Relaxed structures: P63/mmc Ta2AlC(0001) on Fd-3m Ge(111)

7 cells of Ta2AlC(0001) on 4 of Ge(111), with [1-540] along [10-1]; the film is strained by −1.4% and −1.4% in the plane and +1.4% along its normal. The learned potential PET-MAD placed the film on the substrate, for up to three pairs of terminations. DFT then relaxed up to 6 Å on each side of the interface, with the rest of the substrate held and the rest of the film rigid, and the same atoms of each slab alone.

The interface (14 Al, 14 C, 56 Ge, 4 H and 28 Ta atoms), relaxed in r2SCAN+rVV10:
116
Lattice="8.0016 0 0 -4.0008 6.9296 0 0 0 50.4" pbc="T T F"
H 2.011 1.156 7.453
H 6.012 1.156 7.453
H 0.01 4.621 7.453
H 4.011 4.621 7.453
Ge 2.009 1.157 8.995
Ge 6.01 1.157 8.995
Ge 0.009 4.622 8.995
Ge 4.01 4.622 8.995
Ge 0.008 2.312 9.774
Ge 4.009 2.312 9.774
Ge -1.992 5.776 9.774
Ge 2.008 5.776 9.774
Ge 0.007 2.311 12.219
Ge 4.008 2.311 12.219
Ge -1.993 5.775 12.219
Ge 2.008 5.775 12.219
Ge 0.007 0.001 13.041
Ge 4.008 0.001 13.041
Ge -1.993 3.465 13.041
Ge 2.007 3.465 13.041
Ge 0 0 15.49
Ge 4.001 0 15.49
Ge -2 3.465 15.49
Ge 2 3.465 15.49
Ge 2 1.155 16.307
Ge 6.001 1.155 16.307
Ge 0 4.62 16.307
Ge 4.001 4.62 16.307
Ge 2 1.155 18.757
Ge 6.001 1.155 18.757
Ge 0 4.62 18.757
Ge 4.001 4.62 18.757
Ge 0 2.31 19.574
Ge 4.001 2.31 19.574
Ge -2 5.775 19.574
Ge 2 5.775 19.574
Ge 0 2.31 22.024
Ge 4.001 2.31 22.024
Ge -2 5.775 22.024
Ge 2 5.775 22.024
Ge 0 0 22.84
Ge 4.001 0 22.84
Ge -2 3.465 22.84
Ge 2 3.465 22.84
Ge 3.895 0.169 25.307
Ge 2.047 3.406 25.272
Ge 5.881 3.508 25.286
Ge 7.914 0.026 25.413
Ge -0.012 4.679 25.582
Ge 5.924 1.261 26.289
Ge 3.911 4.635 26.326
Ge 1.867 1.189 26.396
Ge 0.054 4.615 27.924
Ge 3.051 1.019 28.846
Ge -3.932 6.854 28.806
Ge 5.733 1.949 28.854
Ge 0.681 2.524 28.868
Ge 3.383 3.857 28.871
Ge -2.056 5.024 28.914
Ge 1.542 6.171 28.927
Ta 5.206 3.549 31.026
Ta 0.072 4.544 30.989
Ta 4.676 0.598 31.077
Ta -0.495 1.576 31.055
Ta 2.357 2.56 31.061
Ta 2.949 5.519 31.082
Ta -2.198 6.55 31.053
C 6.362 0.259 32.339
C 1.209 1.265 32.334
C 4.075 2.25 32.338
C -1.068 3.25 32.298
C 1.773 4.226 32.312
C 4.665 5.209 32.323
C -0.485 6.194 32.298
Ta 2.925 0.932 33.584
Ta 5.795 1.938 33.592
Ta 0.632 2.926 33.584
Ta 3.497 3.908 33.589
Ta -1.641 4.898 33.575
Ta 1.205 5.882 33.587
Ta -3.934 6.877 33.591
Al 4.646 0.602 35.836
Al -0.498 1.592 35.836
Al 2.36 2.582 35.836
Al 5.218 3.572 35.836
Al 0.074 4.562 35.836
Al 2.931 5.552 35.836
Al -2.213 6.542 35.836
Ta 2.929 0.933 38.082
Ta 5.787 1.923 38.082
Ta 0.643 2.913 38.082
Ta 3.501 3.903 38.082
Ta -1.643 4.893 38.082
Ta 1.214 5.883 38.082
Ta -3.929 6.873 38.082
C 6.359 0.272 39.369
C 1.216 1.262 39.369
C 4.073 2.252 39.369
C -1.07 3.242 39.369
C 1.787 4.232 39.369
C 4.645 5.222 39.369
C -0.499 6.212 39.369
Ta 4.644 0.603 40.64
Ta -0.5 1.593 40.64
Ta 2.357 2.583 40.64
Ta 5.215 3.573 40.64
Ta 0.071 4.563 40.64
Ta 2.929 5.553 40.64
Ta -2.215 6.543 40.64
Al 2.934 0.925 42.879
Al 5.792 1.915 42.879
Al 0.648 2.905 42.879
Al 3.505 3.895 42.879
Al -1.639 4.885 42.879
Al 1.219 5.875 42.879
Al -3.925 6.865 42.879

The strained slab of P63/mmc Ta2AlC(0001) alone (14 Al, 14 C and 28 Ta atoms), relaxed in r2SCAN+rVV10:
56
Lattice="8.0016 0 0 -4.0008 6.9296 0 0 0 25.6" pbc="T T F"
Ta 4.573 0.648 6.925
Ta -0.571 1.638 6.925
Ta 2.287 2.628 6.925
Ta 5.144 3.618 6.925
Ta 0 4.608 6.925
Ta 2.858 5.598 6.925
Ta -2.286 6.588 6.925
C 6.281 0.309 8.153
C 1.137 1.299 8.153
C 3.995 2.289 8.153
C -1.149 3.279 8.153
C 1.709 4.268 8.153
C 4.567 5.258 8.153
C -0.577 6.248 8.153
Ta 2.844 0.964 9.429
Ta 5.701 1.954 9.429
Ta 0.557 2.944 9.429
Ta 3.415 3.934 9.429
Ta -1.729 4.923 9.429
Ta 1.129 5.913 9.429
Ta 3.987 6.903 9.429
Al 4.566 0.642 11.687
Al -0.578 1.632 11.687
Al 2.28 2.622 11.687
Al 5.137 3.612 11.687
Al -0.007 4.602 11.687
Al 2.851 5.592 11.687
Al -2.293 6.582 11.687
Ta 2.849 0.973 13.933
Ta 5.707 1.963 13.933
Ta 0.563 2.953 13.933
Ta 3.421 3.943 13.933
Ta -1.723 4.933 13.933
Ta 1.134 5.923 13.933
Ta 3.992 6.913 13.933
C 6.279 0.312 15.22
C 1.135 1.302 15.22
C 3.993 2.292 15.22
C -1.151 3.282 15.22
C 1.707 4.272 15.22
C 4.565 5.262 15.22
C -0.579 6.252 15.22
Ta 4.564 0.643 16.49
Ta -0.58 1.633 16.49
Ta 2.277 2.623 16.49
Ta 5.135 3.613 16.49
Ta -0.009 4.603 16.49
Ta 2.849 5.593 16.49
Ta -2.295 6.582 16.49
Al 2.854 0.965 18.73
Al 5.711 1.955 18.73
Al 0.568 2.945 18.73
Al 3.425 3.935 18.73
Al -1.719 4.925 18.73
Al 1.139 5.915 18.73
Al 3.997 6.905 18.73

The interface (14 Al, 14 C, 56 Ge, 4 H and 28 Ta atoms), relaxed in r2SCAN+rVV10:
116
Lattice="8.0016 0 0 -4.0008 6.9296 0 0 0 50.4" pbc="T T F"
H 2.011 1.156 7.093
H 6.012 1.156 7.093
H 0.01 4.621 7.093
H 4.011 4.621 7.093
Ge 2.009 1.157 8.634
Ge 6.01 1.157 8.634
Ge 0.009 4.622 8.634
Ge 4.01 4.622 8.634
Ge 0.008 2.312 9.414
Ge 4.009 2.312 9.414
Ge -1.992 5.776 9.414
Ge 2.008 5.776 9.414
Ge 0.007 2.311 11.859
Ge 4.008 2.311 11.859
Ge -1.993 5.775 11.859
Ge 2.008 5.775 11.859
Ge 0.007 0.001 12.681
Ge 4.008 0.001 12.681
Ge -1.993 3.465 12.681
Ge 2.007 3.465 12.681
Ge 0 0 15.13
Ge 4.001 0 15.13
Ge -2 3.465 15.13
Ge 2 3.465 15.13
Ge 2 1.155 15.946
Ge 6.001 1.155 15.946
Ge 0 4.62 15.946
Ge 4.001 4.62 15.946
Ge 2 1.155 18.396
Ge 6.001 1.155 18.396
Ge 0 4.62 18.396
Ge 4.001 4.62 18.396
Ge 0 2.31 19.213
Ge 4.001 2.31 19.213
Ge -2 5.775 19.213
Ge 2 5.775 19.213
Ge 0 2.31 21.663
Ge 4.001 2.31 21.663
Ge -2 5.775 21.663
Ge 2 5.775 21.663
Ge 0 0 22.48
Ge 4.001 0 22.48
Ge -2 3.465 22.48
Ge 2 3.465 22.48
Ge 1.984 3.482 24.937
Ge 5.99 3.464 24.922
Ge 0 6.926 24.937
Ge 3.975 6.924 24.939
Ge 1.985 1.16 25.687
Ge 5.987 1.176 25.775
Ge -0.035 4.618 25.777
Ge 3.999 4.608 25.768
Ge 2.001 1.159 28.107
Ge 6.003 1.183 28.245
Ge -0.034 4.627 28.248
Ge 3.995 4.606 28.235
Ge 1.985 5.787 29.019
Ge 0.07 2.308 29.182
Ge 3.941 2.27 29.182
Ge -2.066 5.851 29.169
Al 3.71 0.927 31.502
Al 6.641 1.935 31.506
Al 1.355 2.766 31.489
Al 4.329 3.664 31.518
Al -1.014 4.808 31.511
Al 1.99 5.782 31.472
Al -3.09 6.742 31.479
Ta 7.123 0.187 33.647
Ta 1.974 1.161 33.678
Ta 4.84 2.144 33.735
Ta -0.313 3.16 33.717
Ta 2.54 4.126 33.654
Ta -2.618 5.119 33.716
Ta 0.252 6.12 33.655
C 5.42 0.488 34.96
C 0.27 1.492 34.96
C 3.126 2.48 34.958
C 5.988 3.473 34.988
C 0.847 4.472 34.958
C 3.682 5.453 34.956
C -1.444 6.436 34.96
Ta 3.712 0.82 36.236
Ta 1.431 2.808 36.238
Ta 4.277 3.797 36.248
Ta -0.853 4.79 36.243
Ta 2 5.78 36.227
Ta -3.15 6.769 36.235
Ta 6.574 1.81 36.251
Al 7.133 0.174 38.485
Al 1.989 1.164 38.485
Al 4.846 2.154 38.485
Al -0.298 3.144 38.485
Al 2.56 4.134 38.485
Al -2.584 5.124 38.485
Al 0.274 6.114 38.485
Ta 3.704 0.836 40.715
Ta 6.562 1.826 40.715
Ta 1.418 2.816 40.715
Ta 4.276 3.806 40.715
Ta -0.868 4.796 40.715
Ta 1.989 5.786 40.715
Ta -3.154 6.776 40.715
C 5.42 0.506 42.009
C 0.276 1.496 42.009
C 3.133 2.486 42.009
C 5.991 3.476 42.009
C 0.847 4.466 42.009
C 3.705 5.456 42.009
C -1.439 6.446 42.009
Ta 7.133 0.178 43.302
Ta 1.989 1.168 43.302
Ta 4.847 2.158 43.302
Ta -0.297 3.148 43.302
Ta 2.561 4.138 43.302
Ta -2.583 5.128 43.302
Ta 0.274 6.118 43.302

The strained slab of P63/mmc Ta2AlC(0001) alone (14 Al, 14 C and 28 Ta atoms), relaxed in r2SCAN+rVV10:
56
Lattice="8.0016 0 0 -4.0008 6.9296 0 0 0 25.6" pbc="T T F"
Al 3.704 0.822 6.893
Al 6.562 1.812 6.893
Al 1.418 2.801 6.893
Al 4.276 3.792 6.894
Al -0.868 4.782 6.893
Al 1.99 5.772 6.893
Al -3.154 6.762 6.894
Ta 7.113 0.166 9.13
Ta 1.969 1.156 9.13
Ta 4.827 2.146 9.13
Ta -0.317 3.135 9.13
Ta 2.541 4.125 9.13
Ta -2.603 5.115 9.13
Ta 0.254 6.105 9.13
C 5.414 0.492 10.404
C 0.27 1.482 10.404
C 3.127 2.472 10.404
C 5.985 3.462 10.404
C 0.841 4.452 10.404
C 3.699 5.442 10.404
C -1.445 6.432 10.404
Ta 3.71 0.816 11.686
Ta 6.567 1.805 11.686
Ta 1.423 2.795 11.686
Ta 4.281 3.785 11.686
Ta -0.862 4.775 11.686
Ta 1.995 5.765 11.686
Ta -3.149 6.755 11.686
Al 7.128 0.164 13.919
Al 1.984 1.154 13.919
Al 4.842 2.144 13.919
Al -0.302 3.134 13.919
Al 2.555 4.124 13.919
Al -2.588 5.114 13.919
Al 0.269 6.104 13.919
Ta 3.699 0.826 16.149
Ta 6.557 1.816 16.149
Ta 1.413 2.806 16.149
Ta 4.271 3.796 16.149
Ta -0.873 4.786 16.149
Ta 1.985 5.776 16.149
Ta -3.159 6.766 16.149
C 5.415 0.496 17.443
C 0.271 1.486 17.443
C 3.129 2.476 17.443
C 5.986 3.466 17.443
C 0.842 4.456 17.443
C 3.7 5.446 17.443
C -1.444 6.436 17.443
Ta 7.128 0.168 18.735
Ta 1.984 1.158 18.735
Ta 4.842 2.148 18.735
Ta -0.302 3.138 18.735
Ta 2.556 4.128 18.735
Ta -2.588 5.118 18.735
Ta 0.27 6.108 18.735
